Relaxed surfaces of ErPd5As (P4/mmm)

Miller indices refer to the conventional cell with roughly a = 4.1 Å, c = 7.1 Å. A slab's termination, or an adsorbate's site, needn't be the most stable one. Unless it was free, the lattice is the bulk crystal's, which may come from another functional.

A (001) slab (4 As, 4 Er and 20 Pd atoms), relaxed in r2SCAN:
28
Lattice="5.7396 0 0 0 5.7396 0 0 0 29.435" pbc="T T F"
As 2.87 0 8.003
Pd 1.366 1.504 9.127
Pd 4.374 1.504 9.127
Pd 1.366 4.236 9.127
Pd 4.374 4.236 9.127
Er 0 0 11.121
Er 2.87 2.87 11.121
Pd 2.87 0 11.152
Pd 0 2.87 11.201
Pd 1.441 1.429 13.239
Pd 4.298 1.429 13.239
Pd 1.441 4.311 13.239
Pd 4.298 4.311 13.239
As 2.87 0 14.739
As 0 2.87 14.696
Pd 1.429 1.441 16.196
Pd 4.311 1.441 16.196
Pd 1.429 4.298 16.196
Pd 4.311 4.298 16.196
Pd 2.87 0 18.234
Er 0 0 18.314
Pd 0 2.87 18.283
Er 2.87 2.87 18.314
Pd 1.504 1.366 20.309
Pd 4.236 1.366 20.309
Pd 1.504 4.374 20.309
Pd 4.236 4.374 20.309
As 0 2.87 21.432

A (001) slab (2 As, 2 Er and 10 Pd atoms), relaxed in r2SCAN with the first 7 atoms held:
14
Lattice="4.0585 0 0 0 4.0585 0 0 0 27.9487" pbc="T T F"
Er 0 0 11.179
Pd 2.029 2.029 11.179
Pd 2.029 0 13.231
Pd 0 2.029 13.231
As 2.029 2.029 14.718
Pd 2.029 0 16.204
Pd 0 2.029 16.204
As 2.029 2.029 7.726
Pd 2.029 0 9.096
Pd 0 2.029 9.096
Er 0 0 18.329
Pd 2.029 2.029 18.257
Pd 2.029 0 20.234
Pd 0 2.029 20.234

A (112) slab (5 As, 5 Er and 25 Pd atoms), relaxed in r2SCAN:
35
Lattice="5.7396 0 0 0 9.1123 0 0 0 24.5525" pbc="T T F"
Pd 1.465 2.97 7.696
Pd 4.275 2.97 7.696
As 0 0.902 7.782
Er 0 5.412 7.794
Pd 2.87 5.443 7.877
Pd 1.406 7.958 8.054
Pd 4.333 7.958 8.054
Pd 1.426 1.147 9.857
Pd 4.314 1.147 9.857
Er 2.87 3.665 10.039
As 2.87 8.224 10.01
Pd 0 3.669 10.059
Pd 1.416 6.172 10.224
Pd 4.323 6.172 10.224
Pd 1.442 8.491 12.084
Pd 4.297 8.491 12.084
Er 0 1.882 12.276
Pd 2.87 1.882 12.276
As 0 6.438 12.276
Pd 1.442 4.385 12.468
Pd 4.297 4.385 12.468
Pd 1.416 6.704 14.328
Pd 4.323 6.704 14.328
Pd 0 0.095 14.494
Er 2.87 0.099 14.514
As 2.87 4.652 14.542
Pd 1.426 2.617 14.696
Pd 4.314 2.617 14.696
Pd 1.406 4.918 16.498
Pd 4.333 4.918 16.498
Pd 2.87 7.433 16.675
As 0 2.862 16.77
Er 0 7.464 16.758
Pd 1.465 0.794 16.857
Pd 4.275 0.794 16.857

A (113) slab (12 As, 12 Er and 60 Pd atoms), relaxed in r2SCAN:
84
Lattice="11.4793 0 0 2.8698 11.1451 0 0 0 26.2145" pbc="T T F"
As 11.479 0.325 7.706
Pd 9.966 2.192 7.949
Pd 7.16 2.149 8.041
Pd 1.507 2.199 7.951
Pd 4.311 2.159 8.041
Er 5.739 4.477 8.586
Er 11.474 4.507 8.56
Pd 2.865 4.535 8.656
Pd 8.607 4.52 8.655
Pd 4.345 6.9 9.315
Pd 7.154 6.893 9.31
Pd 10.055 6.891 9.302
Pd 12.875 6.897 9.305
As 5.77 8.954 9.399
As 11.445 8.952 9.389
Pd 4.301 10.926 9.622
Pd 12.91 10.925 9.616
Pd 7.197 10.984 9.674
Pd 10.018 10.983 9.672
Er 2.877 2.231 10.377
Er 8.596 2.229 10.379
Pd 11.478 2.245 10.368
Pd 5.736 2.257 10.406
Pd 1.424 4.673 11.066
Pd 4.305 4.691 11.091
Pd 7.165 4.694 11.09
Pd 10.055 4.675 11.068
As 2.869 6.76 11.277
As 8.607 6.756 11.29
Pd 4.327 8.8 11.506
Pd 7.159 8.797 11.502
Pd 10.058 8.796 11.492
Pd 12.891 8.8 11.493
Pd 2.864 0.038 12.205
Er 5.74 0.04 12.158
Pd 8.614 0.034 12.204
Er 11.478 0.033 12.166
Pd 10.052 2.448 12.876
Pd 1.433 2.451 12.876
Pd 4.3 2.454 12.899
Pd 7.168 2.451 12.9
As 5.733 4.521 13.112
As 11.486 4.529 13.103
Pd 4.306 6.598 13.338
Pd 7.167 6.601 13.339
Pd 10.051 6.598 13.315
Pd 12.919 6.595 13.315
Pd 2.876 9.012 14.009
Er 5.741 9.016 14.049
Pd 8.605 9.016 14.01
Er 11.479 9.009 14.056
Pd 1.413 0.249 14.708
Pd 4.328 0.25 14.721
Pd 7.161 0.254 14.722
Pd 10.06 0.253 14.713
As 2.871 2.289 14.937
As 8.611 2.294 14.924
Pd 1.435 4.358 15.124
Pd 4.315 4.376 15.148
Pd 7.164 4.375 15.147
Pd 10.054 4.355 15.124
Er 2.862 6.819 15.837
Pd 5.741 6.804 15.847
Er 8.623 6.821 15.836
Pd 11.483 6.793 15.809
Pd 10.071 9.212 16.543
Pd 12.891 9.211 16.54
Pd 4.308 9.269 16.592
Pd 7.179 9.269 16.598
As 5.774 0.098 16.825
As 11.449 0.096 16.816
Pd 1.394 2.15 16.899
Pd 4.344 2.152 16.91
Pd 7.164 2.159 16.913
Pd 10.065 2.156 16.905
Pd 2.874 4.515 17.558
Pd 8.612 4.53 17.559
Er 11.48 4.573 17.628
Er 5.745 4.543 17.654
Pd 10.058 6.9 18.173
Pd 12.908 6.891 18.174
Pd 4.232 6.851 18.264
Pd 7.253 6.857 18.266
As 5.74 8.725 18.509
